Relaxed point defects in InSb3P2O14 (P1)

Each is one defect in a periodic cell, named by the atoms that it adds and removes. Nearby atoms may have rearranged, and its site needn't be the most stable one. Unless it was free, the lattice is the bulk crystal's, which may come from another functional.

One interstitial H atom (HIn4O56P8Sb12, charge +1), loosely relaxed in r2SCAN+rVV10:
81
Lattice="9.791 0.0916 0.168 -2.1167 7.0475 -7.27 4.4166 6.0197 7.2877" pbc="T T T"
O 0.179 6.262 -6.162
O 5.201 6.287 -6.113
O 1.988 7.561 -4.591
O 6.947 7.582 -4.529
Sb 0.972 5.811 -4.386
Sb 5.868 5.851 -4.296
O 0.081 4.072 -3.941
O 4.967 4.119 -3.861
O -0.355 6.81 -3.514
O 4.531 6.92 -3.517
O 2.843 2.966 -2.958
Sb 2.96 7.759 -2.9
O 3.986 9.5 -2.928
O 8.884 9.541 -2.851
Sb 7.877 7.795 -2.81
P -0.639 3.45 -2.719
O 2.046 5.922 -2.665
P 5.417 10.006 -2.657
P 4.253 3.507 -2.627
O 6.919 5.977 -2.573
P 10.296 10.083 -2.529
O 0.264 2.307 -2.213
O 1.408 8.851 -2.198
O 6.303 8.859 -2.15
O 5.154 2.364 -2.121
O 4.087 4.588 -1.558
O 5.323 11.088 -1.568
O 8.98 4.607 -1.465
O 10.136 11.168 -1.447
O 3.42 7.32 -1.051
O 8.283 7.374 -0.947
Sb 3.849 12.045 -0.66
Sb 2.564 5.537 -0.634
Sb 7.477 5.572 -0.546
Sb 8.585 12.111 -0.531
O 2.968 10.351 -0.273
O 1.852 3.735 -0.239
O 6.786 3.761 -0.109
O 5.842 6.268 -0.056
O 7.921 10.305 -0.141
O 10.741 6.39 -0.018
O 6.971 12.853 -0.029
O 4.439 3.051 0.593
O 5.63 9.515 0.597
In 3.508 1.235 0.73
O 9.375 2.994 0.686
In 4.665 7.713 0.7
O 10.539 9.559 0.705
In 9.534 7.777 0.804
In 8.276 1.294 0.904
P 2.162 9.781 0.951
P 7.044 9.794 1.048
P 5.855 3.302 1.053
P 10.789 3.298 1.123
O 3.469 5.763 1.138
O 8.421 5.773 1.195
O 1.717 1.998 1.506
O 2.919 8.593 1.477
O 6.484 2.051 1.629
O 7.753 8.584 1.604
O 6.947 10.903 2.143
O 5.796 4.391 2.167
O 10.7 4.394 2.234
O 11.861 10.974 2.22
O 5.261 7.045 2.702
O 10.207 7.076 2.772
Sb 4.218 5.31 2.889
Sb 9.14 5.342 2.968
O 3.337 3.565 3.345
O 8.236 3.587 3.384
O 7.801 6.35 3.825
O 2.94 6.277 3.891
Sb 6.249 7.265 4.372
O 12.158 9.02 4.395
Sb 11.13 7.301 4.478
O 5.322 5.407 4.648
O 10.187 5.468 4.725
H 13.586 5.953 6.24
O 6.695 6.815 6.241
O 11.57 6.855 6.347
O 14.027 5.995 7.111

One interstitial H atom (HIn4O56P8Sb12, charge -1), loosely relaxed in r2SCAN+rVV10:
81
Lattice="9.791 0.0916 0.168 -2.1167 7.0475 -7.27 4.4166 6.0197 7.2877" pbc="T T T"
O 0.312 6.263 -6.249
O 5.168 6.268 -6.109
H -0.521 7.584 -4.712
O 2.025 7.582 -4.598
Sb 1.089 5.713 -4.462
O 6.807 7.661 -4.47
Sb 5.87 5.853 -4.314
O 0.041 3.985 -3.952
O -0.487 7.024 -3.886
O 5.049 4.056 -3.845
O 4.468 6.785 -3.457
O 3.96 9.546 -2.976
Sb 2.958 7.784 -2.892
O 8.862 9.628 -2.853
O 7.701 3.003 -2.844
Sb 7.746 7.893 -2.734
P 4.269 3.484 -2.638
O 1.967 5.968 -2.604
O 6.952 5.993 -2.572
P 5.362 10.066 -2.613
P 9.137 3.502 -2.544
P 10.295 10.098 -2.535
O 0.219 2.26 -2.184
O 1.342 8.823 -2.194
O 5.095 2.301 -2.1
O 6.175 8.891 -2.021
O 4.131 4.572 -1.575
O 5.244 11.162 -1.568
O 9.016 4.604 -1.483
O 10.209 11.195 -1.465
O 8.452 7.32 -1.009
O 3.429 7.352 -1.037
Sb 2.605 5.531 -0.637
Sb 7.512 5.573 -0.554
Sb 3.717 12.113 -0.645
Sb 8.655 12.088 -0.559
O 1.905 3.701 -0.216
O 6.754 3.785 -0.158
O 3.016 10.292 -0.247
O 7.951 10.259 -0.221
O 5.947 6.445 -0.107
O 7.049 12.833 -0.062
O 10.797 6.344 0.089
O 11.943 12.986 0.088
O 4.472 3.028 0.626
In 3.56 1.196 0.655
O 9.399 3.024 0.713
In 4.653 7.761 0.714
O 5.675 9.556 0.677
O 10.537 9.591 0.718
In 8.345 1.261 0.801
In 9.599 7.772 0.799
P 1.028 3.204 0.969
P 5.897 3.293 1.05
P 2.173 9.783 0.962
P 7.133 9.775 1.019
O 3.592 5.719 1.076
O 8.452 5.732 1.178
O 1.737 1.968 1.507
O 7.79 8.52 1.537
O 2.867 8.556 1.503
O 6.573 2.058 1.59
O 5.846 4.397 2.145
O 7.176 10.879 2.11
O 10.748 4.388 2.245
O 11.894 10.977 2.23
O 5.269 7.064 2.684
O 10.157 7.093 2.783
Sb 4.243 5.308 2.885
Sb 9.152 5.327 2.968
O 3.371 3.544 3.341
O 8.271 3.556 3.44
O 2.858 6.305 3.677
O 7.76 6.313 3.774
O 7.262 9.015 4.283
Sb 6.244 7.272 4.367
Sb 11.113 7.288 4.474
O 5.269 5.446 4.634
O 10.189 5.451 4.712
O 6.714 6.855 6.207
O 11.584 6.853 6.314
